Relaxed structures from a DFT study of the C11b MoSi2(110) / CsCl-type RhAl(110) junction

They can include metastable forms and reference structures, such as a clean host or a free molecule. Learned potentials proposed many of the starting structures, and made any amorphous part.

The stack (Al55Mo40Rh55Si80), relaxed in r2SCAN under constraints:
230
Lattice="8.9852 0 0 -0.5177 15.5591 0 0 0 33" pbc="T T F"
Si 1.089 0.644 6.5
Si 5.582 0.644 6.5
Mo 3.305 1.945 6.5
Mo 7.797 1.945 6.5
Si 1.028 3.246 6.5
Si 5.52 3.246 6.5
Si 3.206 4.534 6.5
Si 7.698 4.534 6.5
Mo 0.929 5.835 6.5
Mo 5.422 5.835 6.5
Si 3.145 7.136 6.5
Si 7.637 7.136 6.5
Si 0.83 8.423 6.5
Si 5.323 8.423 6.5
Mo 3.046 9.724 6.5
Mo 7.538 9.724 6.5
Si 0.769 11.025 6.5
Si 5.262 11.025 6.5
Si 2.947 12.313 6.5
Si 7.44 12.313 6.5
Mo 0.67 13.614 6.5
Mo 5.163 13.614 6.5
Si 2.886 14.915 6.5
Si 7.378 14.915 6.5
Mo 0 0 8.771
Mo 4.493 0 8.771
Si 2.216 1.301 8.771
Si 6.708 1.301 8.771
Si 4.394 2.589 8.771
Si 8.886 2.589 8.771
Mo 2.117 3.89 8.771
Mo 6.609 3.89 8.771
Si -0.16 5.191 8.771
Si 4.333 5.191 8.771
Si 2.018 6.479 8.771
Si 6.511 6.479 8.771
Mo -0.259 7.78 8.771
Mo 4.234 7.78 8.771
Si 1.957 9.081 8.771
Si 6.449 9.081 8.771
Si 4.135 10.368 8.771
Si 8.627 10.368 8.771
Mo 1.858 11.669 8.771
Mo 6.351 11.669 8.771
Si -0.419 12.97 8.771
Si 4.074 12.97 8.771
Si 1.759 14.258 8.771
Si 6.252 14.258 8.771
Si 1.092 0.645 11.036
Si 5.58 0.648 11.041
Mo 3.305 1.95 11.027
Mo 7.796 1.944 11.025
Si 1.025 3.252 11.042
Mo 0.929 5.836 11.033
Mo 5.422 5.836 11.033
Si 0.833 8.42 11.043
Mo 3.047 9.727 11.026
Mo 7.538 9.722 11.028
Si 0.766 11.026 11.036
Si 5.263 11.024 11.042
Si 2.95 12.318 11.045
Mo 0.67 13.615 11.023
Mo 5.163 13.615 11.027
Si 7.375 14.912 11.045
Si 5.515 3.25 11.05
Si 3.207 4.54 11.052
Si 7.698 4.538 11.062
Si 3.145 7.133 11.062
Si 7.637 7.132 11.053
Si 5.328 8.422 11.051
Si 7.446 12.314 11.056
Si 2.879 14.917 11.055
Mo 4.479 0.003 13.297
Si 2.206 1.3 13.295
Si 6.683 1.314 13.307
Si 4.398 2.59 13.33
Si 8.878 2.6 13.285
Mo 2.106 3.903 13.307
Mo 6.599 3.911 13.299
Si 4.34 5.187 13.335
Si 6.504 6.485 13.336
Mo -0.249 7.77 13.307
Mo 4.244 7.761 13.301
Si 1.965 9.074 13.286
Si 6.446 9.083 13.332
Si 4.159 10.358 13.309
Si 8.638 10.373 13.3
Mo 1.854 11.676 13.285
Mo 6.363 11.671 13.3
Si -0.415 12.975 13.338
Si 4.082 12.971 13.306
Si 1.754 14.257 13.336
Si 6.242 14.261 13.307
Mo -0.515 15.556 13.284
Si -0.169 5.194 13.353
Si 2.027 6.479 13.354
Mo 7.805 1.956 15.44
Mo 3.037 9.715 15.444
Mo 3.282 1.945 15.487
Si 0.987 3.201 15.542
Si 0.873 8.468 15.54
Mo 7.561 9.726 15.489
Si 2.967 12.22 15.502
Mo 5.16 13.614 15.513
Si 7.357 15.013 15.51
Si 1.101 0.701 15.576
Si 3.236 4.464 15.568
Si 7.635 4.561 15.615
Mo 0.929 5.835 15.61
Mo 5.423 5.834 15.614
Si 3.212 7.105 15.615
Si 7.61 7.206 15.571
Si 0.76 10.975 15.595
Si 7.375 12.35 15.589
Mo 0.667 13.623 15.614
Si 2.949 14.883 15.585
Si 5.609 0.64 15.665
Si 5.487 3.147 15.727
Si 5.358 8.522 15.727
Si 5.232 11.029 15.665
Rh 8.631 3.685 17.655
Rh 2.221 7.974 17.653
Rh 0.105 0.632 17.752
Rh 1.749 10.991 17.787
Al 2.652 0.243 17.886
Al 6.797 1.652 17.902
Al 2.005 2.964 17.868
Al 5.905 4.435 17.944
Rh 3.394 5.226 17.864
Rh 7.46 6.436 17.861
Al 4.95 7.226 17.944
Al -0.132 8.709 17.87
Al 4.056 10.005 17.903
Al 8.197 11.416 17.89
Rh 5.768 12.039 17.868
Al 3.264 13.025 17.931
Al 7.068 14.182 17.931
Rh 4.567 15.177 17.87
Rh 4.399 2.426 18.045
Rh 6.454 9.233 18.047
Al 0.934 5.829 18.148
Rh 0.683 13.597 18.128
Al 8.806 2.256 19.899
Al 2.05 9.394 19.905
Rh 7.206 0.168 20.009
Al 4.758 0.899 20.02
Rh 2.265 1.581 20.016
Rh 6.376 3.025 20.041
Al 3.873 3.747 20.022
Rh 1.415 4.381 20.018
Al 7.921 5.064 19.982
Rh 5.428 5.829 20.03
Al 2.934 6.593 19.983
Rh 0.455 7.276 20.019
Al 6.983 7.909 20.022
Rh 4.48 8.63 20.043
Rh 8.589 10.077 20.021
Al 6.097 10.757 20.021
Rh 3.651 11.487 20.012
Al 1.172 12.16 20.042
Al 5.168 13.607 19.956
Al 0.182 15.053 20.031
Rh 7.627 12.876 20.057
Rh 2.711 14.339 20.057
Al 2.75 0.175 22.123
Rh 0.267 0.88 22.105
Al 6.791 1.582 22.113
Rh 4.31 2.298 22.11
Al 1.842 2.989 22.128
Rh 8.373 3.699 22.092
Al 5.891 4.414 22.129
Rh 3.405 5.128 22.1
Al 0.935 5.828 22.11
Rh 7.451 6.528 22.1
Al 4.966 7.243 22.13
Rh 2.484 7.957 22.093
Al 0.028 8.667 22.129
Rh 6.547 9.359 22.111
Al 4.066 10.075 22.114
Rh 1.605 10.776 22.109
Al 8.105 11.483 22.125
Rh 5.623 12.191 22.115
Al 3.16 12.901 22.112
Rh 0.676 13.609 22.107
Al 7.179 14.316 22.111
Rh 4.716 15.026 22.115
Rh 7.25 0.171 24.2
Al 4.776 0.878 24.2
Rh 2.302 1.585 24.2
Al 8.813 2.293 24.2
Rh 6.339 3 24.2
Al 3.865 3.707 24.2
Rh 1.391 4.414 24.2
Al 7.902 5.121 24.2
Rh 5.428 5.829 24.2
Al 2.954 6.536 24.2
Rh 0.48 7.243 24.2
Al 6.991 7.95 24.2
Rh 4.517 8.658 24.2
Al 2.043 9.365 24.2
Rh 8.554 10.072 24.2
Al 6.08 10.779 24.2
Rh 3.606 11.487 24.2
Al 1.132 12.194 24.2
Rh 7.643 12.901 24.2
Al 5.169 13.608 24.2
Rh 2.695 14.315 24.2
Al 0.221 15.023 24.2
Al 2.758 0.171 26.297
Rh 0.284 0.878 26.297
Al 6.795 1.585 26.297
Rh 4.321 2.293 26.297
Al 1.847 3 26.297
Rh 8.358 3.707 26.297
Al 5.884 4.414 26.297
Rh 3.41 5.121 26.297
Al 0.936 5.829 26.297
Rh 7.447 6.536 26.297
Al 4.973 7.243 26.297
Rh 2.499 7.95 26.297
Al 0.025 8.658 26.297
Rh 6.536 9.365 26.297
Al 4.062 10.072 26.297
Rh 1.588 10.779 26.297
Al 8.099 11.487 26.297
Rh 5.625 12.194 26.297
Al 3.151 12.901 26.297
Rh 0.677 13.608 26.297
Al 7.188 14.316 26.297
Rh 4.714 15.023 26.297

The stack (Al55Mo40Rh55Si80), relaxed in r2SCAN under constraints:
230
Lattice="8.9852 0 0 -0.5177 15.5591 0 0 0 33" pbc="T T F"
Si 1.089 0.644 6.5
Si 5.582 0.644 6.5
Mo 3.305 1.945 6.5
Mo 7.797 1.945 6.5
Si 1.028 3.246 6.5
Si 5.52 3.246 6.5
Si 3.206 4.534 6.5
Si 7.698 4.534 6.5
Mo 0.929 5.835 6.5
Mo 5.422 5.835 6.5
Si 3.145 7.136 6.5
Si 7.637 7.136 6.5
Si 0.83 8.423 6.5
Si 5.323 8.423 6.5
Mo 3.046 9.724 6.5
Mo 7.538 9.724 6.5
Si 0.769 11.025 6.5
Si 5.262 11.025 6.5
Si 2.947 12.313 6.5
Si 7.44 12.313 6.5
Mo 0.67 13.614 6.5
Mo 5.163 13.614 6.5
Si 2.886 14.915 6.5
Si 7.378 14.915 6.5
Mo 0 0 8.771
Mo 4.493 0 8.771
Si 2.216 1.301 8.771
Si 6.708 1.301 8.771
Si 4.394 2.589 8.771
Si 8.886 2.589 8.771
Mo 2.117 3.89 8.771
Mo 6.609 3.89 8.771
Si -0.16 5.191 8.771
Si 4.333 5.191 8.771
Si 2.018 6.479 8.771
Si 6.511 6.479 8.771
Mo -0.259 7.78 8.771
Mo 4.234 7.78 8.771
Si 1.957 9.081 8.771
Si 6.449 9.081 8.771
Si 4.135 10.368 8.771
Si 8.627 10.368 8.771
Mo 1.858 11.669 8.771
Mo 6.351 11.669 8.771
Si -0.419 12.97 8.771
Si 4.074 12.97 8.771
Si 1.759 14.258 8.771
Si 6.252 14.258 8.771
Si 1.095 0.641 11.05
Si 5.585 0.639 11.042
Mo 3.305 1.941 11.027
Mo 7.799 1.947 11.025
Si 1.03 3.243 11.041
Si 5.518 3.245 11.035
Si 7.702 4.537 11.044
Mo 0.93 5.835 11.025
Mo 5.422 5.835 11.021
Si 3.142 7.132 11.044
Si 0.829 8.426 11.041
Si 5.326 8.424 11.035
Mo 3.046 9.723 11.025
Mo 7.539 9.728 11.027
Si 0.764 11.028 11.05
Si 5.259 11.031 11.042
Mo 0.671 13.614 11.032
Mo 5.163 13.614 11.031
Si 3.213 4.533 11.055
Si 7.632 7.136 11.055
Si 2.947 12.317 11.061
Si 7.441 12.318 11.052
Si 2.886 14.91 11.052
Si 7.379 14.912 11.061
Si 2.213 1.301 13.329
Si 6.718 1.292 13.284
Si -0.073 2.577 13.306
Si 4.404 2.591 13.296
Mo 2.131 3.889 13.296
Mo 6.607 3.895 13.282
Si -0.149 5.19 13.304
Si 4.338 5.194 13.334
Si 2.01 6.48 13.304
Si 6.507 6.476 13.335
Mo 4.239 7.775 13.282
Mo 8.715 7.781 13.296
Si 1.933 9.092 13.306
Si 6.441 9.078 13.296
Si 4.127 10.377 13.284
Si 8.632 10.368 13.329
Mo 1.849 11.689 13.298
Mo 6.341 11.681 13.305
Si -0.41 12.966 13.334
Si 1.753 14.263 13.334
Mo -0.507 15.539 13.298
Mo 3.987 15.548 13.305
Si 4.066 12.972 13.351
Si 6.262 14.257 13.351
Mo 7.79 1.936 15.439
Mo 3.055 9.735 15.44
Si 5.624 0.689 15.539
Mo 3.329 1.946 15.485
Si 7.722 4.439 15.5
Mo 0.931 5.835 15.509
Si 3.125 7.231 15.502
Mo 7.517 9.724 15.485
Si 5.221 10.981 15.538
Si 5.511 3.192 15.582
Si 3.144 4.567 15.582
Mo 5.424 5.834 15.612
Si 7.703 7.102 15.583
Si 5.334 8.478 15.584
Si 7.47 12.244 15.567
Si 2.883 12.342 15.612
Mo 0.671 13.615 15.612
Mo 5.164 13.614 15.608
Si 7.445 14.888 15.612
Si 2.858 14.985 15.567
Si 1.125 0.743 15.725
Si 1.002 3.25 15.664
Si 0.859 8.42 15.663
Si 0.735 10.927 15.725
Rh 3.876 11.471 17.649
Rh 6.968 0.201 17.65
Rh 6.501 3.234 17.766
Rh 4.343 8.439 17.768
Al 4.612 0.929 17.866
Al 8.801 2.233 17.9
Al 3.957 3.643 17.885
Rh 1.525 4.271 17.868
Al 8.009 5.256 17.929
Al 2.832 6.416 17.928
Rh 0.33 7.401 17.866
Al 6.884 8.028 17.886
Al 2.042 9.439 17.9
Al 6.231 10.742 17.866
Al 1.147 12.22 17.941
Rh 7.623 13.01 17.859
Rh 2.703 14.22 17.86
Al 0.193 15.01 17.941
Rh 2.215 1.461 18.043
Rh 8.628 10.21 18.043
Rh 5.42 5.836 18.124
Al 5.163 13.615 18.145
Al 6.794 1.625 19.898
Al 4.047 10.047 19.898
Al 2.743 0.138 20.018
Rh 0.239 0.859 20.038
Rh 4.349 2.305 20.015
Al 1.856 2.985 20.017
Rh 8.394 3.716 20.008
Al 5.915 4.39 20.033
Al 0.928 5.836 19.954
Al 4.926 7.281 20.034
Rh 2.448 7.956 20.007
Al 0 8.686 20.017
Rh 6.493 9.366 20.015
Rh 1.617 10.812 20.039
Al 8.1 11.534 20.018
Rh 5.643 12.168 20.015
Al 3.163 12.851 19.979
Rh 0.67 13.615 20.027
Al 7.161 14.379 19.979
Rh 4.682 15.063 20.015
Rh 3.386 5.104 20.055
Rh 7.455 6.567 20.054
Rh 7.228 0.185 22.088
Al 4.773 0.895 22.124
Rh 2.306 1.586 22.106
Al 8.81 2.302 22.109
Rh 6.349 3.004 22.103
Al 3.864 3.71 22.12
Rh 1.382 4.418 22.111
Al 7.904 5.128 22.107
Rh 5.421 5.836 22.103
Al 2.938 6.543 22.107
Rh 0.475 7.253 22.111
Al 6.977 7.961 22.12
Rh 4.493 8.667 22.103
Al 2.032 9.369 22.109
Rh 8.536 10.085 22.106
Al 6.069 10.776 22.124
Rh 3.614 11.486 22.088
Al 1.132 12.201 22.125
Rh 7.632 12.915 22.096
Al 5.162 13.615 22.105
Rh 2.692 14.315 22.096
Al 0.207 15.03 22.125
Al 2.75 0.178 24.195
Rh 0.276 0.885 24.195
Al 6.787 1.592 24.195
Rh 4.313 2.299 24.195
Al 1.839 3.007 24.195
Rh 8.35 3.714 24.195
Al 5.876 4.421 24.195
Rh 3.402 5.128 24.195
Al 0.928 5.836 24.195
Rh 7.439 6.543 24.195
Al 4.965 7.25 24.195
Rh 2.491 7.957 24.195
Al 0.017 8.664 24.195
Rh 6.528 9.372 24.195
Al 4.054 10.079 24.195
Rh 1.58 10.786 24.195
Al 8.091 11.493 24.195
Rh 5.617 12.201 24.195
Al 3.143 12.908 24.195
Rh 0.669 13.615 24.195
Al 7.181 14.322 24.195
Rh 4.706 15.03 24.195
Rh 7.243 0.178 26.292
Al 4.769 0.885 26.292
Rh 2.295 1.592 26.292
Al 8.806 2.299 26.292
Rh 6.332 3.007 26.292
Al 3.858 3.714 26.292
Rh 1.384 4.421 26.292
Al 7.895 5.128 26.292
Rh 5.421 5.836 26.292
Al 2.947 6.543 26.292
Rh 0.473 7.25 26.292
Al 6.984 7.957 26.292
Rh 4.51 8.664 26.292
Al 2.036 9.372 26.292
Rh 8.547 10.079 26.292
Al 6.073 10.786 26.292
Rh 3.599 11.493 26.292
Al 1.125 12.201 26.292
Rh 7.636 12.908 26.292
Al 5.162 13.615 26.292
Rh 2.688 14.322 26.292
Al 0.214 15.03 26.292

The stack (Al55Mo40Rh55Si80), relaxed in r2SCAN under constraints:
230
Lattice="8.9852 0 0 -0.5177 15.5591 0 0 0 33" pbc="T T F"
Si 1.089 0.644 6.5
Si 5.582 0.644 6.5
Mo 3.305 1.945 6.5
Mo 7.797 1.945 6.5
Si 1.028 3.246 6.5
Si 5.52 3.246 6.5
Si 3.206 4.534 6.5
Si 7.698 4.534 6.5
Mo 0.929 5.835 6.5
Mo 5.422 5.835 6.5
Si 3.145 7.136 6.5
Si 7.637 7.136 6.5
Si 0.83 8.423 6.5
Si 5.323 8.423 6.5
Mo 3.046 9.724 6.5
Mo 7.538 9.724 6.5
Si 0.769 11.025 6.5
Si 5.262 11.025 6.5
Si 2.947 12.313 6.5
Si 7.44 12.313 6.5
Mo 0.67 13.614 6.5
Mo 5.163 13.614 6.5
Si 2.886 14.915 6.5
Si 7.378 14.915 6.5
Mo 0 0 8.771
Mo 4.493 0 8.771
Si 2.216 1.301 8.771
Si 6.708 1.301 8.771
Si 4.394 2.589 8.771
Si 8.886 2.589 8.771
Mo 2.117 3.89 8.771
Mo 6.609 3.89 8.771
Si -0.16 5.191 8.771
Si 4.333 5.191 8.771
Si 2.018 6.479 8.771
Si 6.511 6.479 8.771
Mo -0.259 7.78 8.771
Mo 4.234 7.78 8.771
Si 1.957 9.081 8.771
Si 6.449 9.081 8.771
Si 4.135 10.368 8.771
Si 8.627 10.368 8.771
Mo 1.858 11.669 8.771
Mo 6.351 11.669 8.771
Si -0.419 12.97 8.771
Si 4.074 12.97 8.771
Si 1.759 14.258 8.771
Si 6.252 14.258 8.771
Si 5.584 0.647 11.045
Mo 3.305 1.945 11.023
Mo 7.797 1.945 11.026
Si 1.025 3.242 11.045
Si 3.209 4.534 11.036
Si 7.697 4.536 11.041
Mo 0.928 5.833 11.026
Mo 5.422 5.839 11.028
Si 3.142 7.141 11.042
Mo 3.046 9.724 11.033
Mo 7.538 9.725 11.033
Si 2.95 12.308 11.043
Mo 0.67 13.61 11.029
Mo 5.164 13.616 11.026
Si 2.883 14.915 11.036
Si 7.38 14.913 11.042
Si 1.096 0.643 11.056
Si 5.514 3.246 11.055
Si 7.632 7.138 11.05
Si 0.83 8.427 11.062
Si 5.324 8.429 11.052
Si 0.768 11.02 11.053
Si 5.262 11.022 11.062
Si 7.445 12.311 11.051
Mo 0.013 -0.001 13.299
Mo 4.489 0.005 13.285
Si 2.22 1.304 13.338
Si 6.717 1.3 13.306
Si 4.389 2.586 13.336
Si 8.877 2.59 13.307
Mo 2.12 3.884 13.284
Mo 6.597 3.891 13.298
Si 4.323 5.188 13.296
Si 8.8 5.202 13.308
Si 2.009 6.487 13.285
Si 6.515 6.478 13.33
Mo 4.223 7.791 13.307
Mo 8.716 7.799 13.3
Si 6.457 9.075 13.336
Si 8.62 10.373 13.336
Mo 6.361 11.649 13.301
Mo 1.869 11.658 13.308
Si -0.422 12.97 13.332
Si 4.082 12.962 13.287
Si 6.277 14.246 13.309
Si 1.77 14.261 13.3
Si 1.947 9.081 13.354
Si 4.144 10.367 13.353
Mo 0.937 5.844 15.441
Mo 5.154 13.604 15.443
Si 5.602 0.549 15.502
Mo 7.795 1.943 15.513
Si 1.005 3.342 15.507
Mo 5.399 5.834 15.487
Si 3.103 7.091 15.541
Si 2.989 12.358 15.541
Mo 0.693 13.615 15.489
Si 1.025 0.678 15.59
Mo 3.302 1.951 15.614
Si 5.584 3.212 15.586
Si 3.217 4.59 15.578
Si 0.766 8.45 15.616
Si 5.352 8.353 15.569
Mo 3.046 9.723 15.61
Mo 7.539 9.722 15.615
Si 5.328 10.995 15.613
Si 0.74 11.095 15.571
Si 2.876 14.864 15.594
Si 7.725 4.529 15.666
Si 7.603 7.035 15.728
Si 7.475 12.412 15.729
Si 7.349 14.918 15.664
Rh 1.762 7.574 17.655
Rh 4.336 11.861 17.652
Rh 2.224 4.526 17.758
Rh 3.865 14.882 17.786
Rh 8.402 0.369 17.868
Al 5.899 1.354 17.931
Al 0.719 2.513 17.931
Rh 7.201 3.506 17.87
Al 4.769 4.13 17.887
Al -0.072 5.54 17.903
Al 4.119 6.847 17.868
Al 8.021 8.323 17.944
Rh 5.51 9.113 17.865
Rh 0.591 10.324 17.862
Al 7.065 11.114 17.944
Al 1.983 12.593 17.871
Al 6.172 13.894 17.904
Al 1.328 15.302 17.89
Rh 6.516 6.315 18.045
Rh -0.415 13.121 18.048
Rh 3.315 1.927 18.128
Al 3.05 9.717 18.149
Al 1.937 6.146 19.9
Al 4.166 13.283 19.905
Al 3.806 0.49 20.042
Al 7.803 1.937 19.957
Al 2.816 3.382 20.033
Rh 0.337 4.056 20.01
Al 6.874 4.788 20.021
Rh 4.382 5.469 20.017
Rh 8.492 6.914 20.042
Al 5.988 7.636 20.022
Rh 3.531 8.269 20.019
Al 1.052 8.953 19.983
Rh 7.544 9.717 20.031
Al 5.05 10.482 19.983
Rh 2.57 11.164 20.02
Al 0.114 11.798 20.023
Rh 6.596 12.519 20.044
Rh 1.72 13.965 20.021
Al 8.213 14.646 20.022
Rh 5.767 15.376 20.013
Rh 1.276 1.205 20.058
Rh 5.344 2.669 20.058
Rh 8.257 0.52 22.116
Al 5.793 1.23 22.113
Rh 3.31 1.938 22.108
Al 0.828 2.645 22.112
Rh 7.349 3.355 22.115
Al 4.867 4.063 22.124
Rh 2.383 4.768 22.106
Al -0.079 5.47 22.114
Rh 6.425 6.187 22.111
Al 3.958 6.877 22.129
Rh 1.504 7.587 22.093
Al 8.007 8.302 22.13
Rh 5.521 9.017 22.1
Al 3.051 9.716 22.11
Rh 0.581 10.416 22.101
Al 7.082 11.131 22.131
Rh 4.599 11.845 22.094
Al 2.144 12.556 22.13
Rh -0.322 13.247 22.111
Al 6.182 13.963 22.115
Rh 3.721 14.664 22.109
Al 1.236 15.371 22.126
Al 3.766 0.523 24.201
Rh 1.292 1.23 24.201
Al 7.803 1.937 24.201
Rh 5.329 2.644 24.201
Al 2.855 3.352 24.201
Rh 0.381 4.059 24.201
Al 6.892 4.766 24.201
Rh 4.418 5.473 24.201
Al 1.944 6.181 24.201
Rh 8.455 6.888 24.201
Al 5.981 7.595 24.201
Rh 3.507 8.302 24.201
Al 1.033 9.009 24.201
Rh 7.544 9.717 24.201
Al 5.07 10.424 24.201
Rh 2.596 11.131 24.201
Al 0.122 11.838 24.201
Rh 6.633 12.546 24.201
Al 4.159 13.253 24.201
Rh 1.685 13.96 24.201
Al 8.196 14.667 24.201
Rh 5.722 15.375 24.201
Rh 8.259 0.523 26.298
Al 5.785 1.23 26.298
Rh 3.311 1.937 26.298
Al 0.837 2.644 26.298
Rh 7.348 3.352 26.298
Al 4.874 4.059 26.298
Rh 2.4 4.766 26.298
Al -0.074 5.473 26.298
Rh 6.437 6.181 26.298
Al 3.963 6.888 26.298
Rh 1.489 7.595 26.298
Al 8 8.302 26.298
Rh 5.526 9.009 26.298
Al 3.052 9.717 26.298
Rh 0.578 10.424 26.298
Al 7.089 11.131 26.298
Rh 4.615 11.838 26.298
Al 2.141 12.546 26.298
Rh -0.333 13.253 26.298
Al 6.178 13.96 26.298
Rh 3.704 14.667 26.298
Al 1.23 15.375 26.298

The stack (Al54Mo40Rh54Si80), relaxed in r2SCAN under constraints:
228
Lattice="8.9852 0 0 -0.5177 15.5591 0 0 0 33" pbc="T T F"
Si 1.089 0.644 6.5
Si 5.582 0.644 6.5
Mo 3.305 1.945 6.5
Mo 7.797 1.945 6.5
Si 1.028 3.246 6.5
Si 5.52 3.246 6.5
Si 3.206 4.534 6.5
Si 7.698 4.534 6.5
Mo 0.929 5.835 6.5
Mo 5.422 5.835 6.5
Si 3.145 7.136 6.5
Si 7.637 7.136 6.5
Si 0.83 8.423 6.5
Si 5.323 8.423 6.5
Mo 3.046 9.724 6.5
Mo 7.538 9.724 6.5
Si 0.769 11.025 6.5
Si 5.262 11.025 6.5
Si 2.947 12.313 6.5
Si 7.44 12.313 6.5
Mo 0.67 13.614 6.5
Mo 5.163 13.614 6.5
Si 2.886 14.915 6.5
Si 7.378 14.915 6.5
Mo 0 0 8.771
Mo 4.493 0 8.771
Si 2.216 1.301 8.771
Si 6.708 1.301 8.771
Si 4.394 2.589 8.771
Si 8.886 2.589 8.771
Mo 2.117 3.89 8.771
Mo 6.609 3.89 8.771
Si -0.16 5.191 8.771
Si 4.333 5.191 8.771
Si 2.018 6.479 8.771
Si 6.511 6.479 8.771
Mo -0.259 7.78 8.771
Mo 4.234 7.78 8.771
Si 1.957 9.081 8.771
Si 6.449 9.081 8.771
Si 4.135 10.368 8.771
Si 8.627 10.368 8.771
Mo 1.858 11.669 8.771
Mo 6.351 11.669 8.771
Si -0.419 12.97 8.771
Si 4.074 12.97 8.771
Si 1.759 14.258 8.771
Si 6.252 14.258 8.771
Si 1.093 0.641 11.046
Si 5.583 0.641 11.047
Mo 3.303 1.943 11.025
Mo 7.794 1.945 11.022
Si 1.029 3.244 11.047
Si 5.516 3.244 11.045
Si 7.701 4.535 11.05
Mo 0.929 5.834 11.029
Mo 5.423 5.833 11.028
Si 3.142 7.13 11.047
Si 0.828 8.422 11.043
Si 5.327 8.421 11.038
Mo 3.045 9.722 11.018
Mo 7.54 9.726 11.024
Si 0.765 11.026 11.049
Si 5.259 11.029 11.037
Si 7.441 12.318 11.047
Mo 0.67 13.613 11.024
Mo 5.162 13.613 11.027
Si 3.215 4.535 11.058
Si 7.629 7.131 11.059
Si 2.947 12.318 11.057
Si 2.885 14.912 11.059
Si 7.374 14.912 11.058
Si 2.209 1.301 13.323
Si 6.695 1.28 13.312
Si 4.398 2.59 13.307
Si 8.896 2.569 13.289
Mo 2.131 3.889 13.301
Mo 6.604 3.888 13.29
Si -0.155 5.183 13.316
Si 2.019 6.475 13.313
Mo 4.24 7.776 13.279
Mo 8.715 7.775 13.301
Si 1.939 9.087 13.293
Si 6.446 9.074 13.292
Si 4.132 10.378 13.272
Si 8.634 10.363 13.325
Mo 1.851 11.689 13.29
Mo 6.341 11.677 13.296
Si -0.412 12.963 13.318
Si 1.757 14.267 13.332
Mo -0.51 15.533 13.285
Mo 3.979 15.551 13.303
Si 4.346 5.198 13.37
Si 6.5 6.467 13.371
Si 4.065 12.975 13.351
Si 6.251 14.263 13.35
Mo 7.784 1.912 15.427
Mo 3.065 9.734 15.415
Mo 3.286 1.977 15.494
Si 7.685 4.441 15.55
Mo 0.94 5.824 15.516
Si 3.154 7.218 15.538
Mo 7.534 9.717 15.497
Si 5.225 10.968 15.524
Si 7.469 12.244 15.536
Si 5.476 3.204 15.574
Si 0.945 3.265 15.574
Si 3.174 4.589 15.638
Mo 5.432 5.847 15.635
Si 7.715 7.057 15.616
Si 0.888 8.408 15.607
Si 5.368 8.455 15.553
Si 2.892 12.349 15.614
Mo 0.667 13.6 15.579
Mo 5.165 13.615 15.595
Si 7.439 14.872 15.601
Si 2.861 15.023 15.582
Si 1.094 0.722 15.661
Si 5.561 0.722 15.696
Si 0.762 10.922 15.682
Rh 7.019 0.156 17.63
Rh 3.889 11.427 17.641
Rh 6.617 3.371 17.662
Rh 1.752 4.05 17.699
Rh 4.311 8.277 17.672
Al 8.902 2.156 17.835
Al 4.11 3.4 17.837
Rh 0.221 7.509 17.753
Al 6.786 7.908 17.831
Al 2.045 9.407 17.845
Al 6.242 10.694 17.832
Rh 7.633 12.963 17.826
Rh 2.728 14.133 17.785
Rh 2.316 1.294 17.922
Al 8.282 5.209 17.859
Al 2.702 6.345 17.861
Al 1.185 12.199 17.899
Al 0.18 14.963 17.889
Rh -0.338 10.245 17.992
Al 5.178 13.615 18.121
Al 6.817 1.585 19.803
Al 4.96 7.114 19.85
Al 4.077 9.967 19.836
Al 2.833 0.075 19.932
Al 1.92 2.872 19.911
Rh 8.463 3.669 19.911
Al 5.937 4.407 19.852
Rh 3.44 5.03 19.944
Al 0.978 5.773 19.894
Rh 7.477 6.501 19.948
Rh 2.47 7.881 19.922
Rh 6.51 9.281 19.934
Al 3.205 12.813 19.928
Al 7.184 14.334 19.927
Rh 0.28 0.801 19.976
Rh 4.404 2.231 19.975
Al 0.03 8.652 19.953
Rh 1.659 10.762 19.983
Al 8.126 11.494 19.976
Rh 5.674 12.095 19.957
Rh 0.704 13.569 19.971
Rh 4.73 14.995 20.01
Rh 7.275 0.135 22.033
Rh 2.34 1.521 22.032
Al 8.848 2.248 22.029
Rh 6.405 2.959 22.014
Al 3.911 3.64 22.016
Rh 1.419 4.349 22.036
Al 7.942 5.066 22.017
Rh 5.459 5.768 21.998
Al 2.983 6.466 22.015
Rh 0.521 7.189 22.039
Al 7.011 7.884 22.031
Rh 4.527 8.584 22.012
Al 2.074 9.3 22.033
Rh 8.567 10.019 22.033
Al 6.098 10.7 22.047
Rh 3.652 11.42 22.024
Rh 7.667 12.857 22.034
Al 5.197 13.56 22.032
Rh 2.717 14.25 22.042
Al 4.817 0.841 22.059
Al 1.169 12.142 22.056
Al 0.246 14.974 22.055
Al 2.789 0.114 24.118
Rh 0.315 0.822 24.118
Al 6.826 1.529 24.118
Rh 4.352 2.236 24.118
Al 1.878 2.943 24.118
Rh 8.389 3.65 24.118
Al 5.915 4.358 24.118
Rh 3.441 5.065 24.118
Al 0.967 5.772 24.118
Rh 7.478 6.479 24.118
Al 5.004 7.187 24.118
Rh 2.53 7.894 24.118
Al 0.056 8.601 24.118
Rh 6.567 9.308 24.118
Al 4.093 10.016 24.118
Rh 1.619 10.723 24.118
Al 8.13 11.43 24.118
Rh 5.656 12.137 24.118
Al 3.182 12.844 24.118
Rh 0.708 13.552 24.118
Al 7.219 14.259 24.118
Rh 4.745 14.966 24.118
Rh 7.281 0.114 26.215
Al 4.807 0.822 26.215
Rh 2.333 1.529 26.215
Al 8.844 2.236 26.215
Rh 6.37 2.943 26.215
Al 3.896 3.65 26.215
Rh 1.422 4.358 26.215
Al 7.933 5.065 26.215
Rh 5.459 5.772 26.215
Al 2.985 6.479 26.215
Rh 0.511 7.187 26.215
Al 7.022 7.894 26.215
Rh 4.548 8.601 26.215
Al 2.074 9.308 26.215
Rh 8.586 10.016 26.215
Al 6.112 10.723 26.215
Rh 3.637 11.43 26.215
Al 1.163 12.137 26.215
Rh 7.675 12.844 26.215
Al 5.201 13.552 26.215
Rh 2.727 14.259 26.215
Al 0.253 14.966 26.215
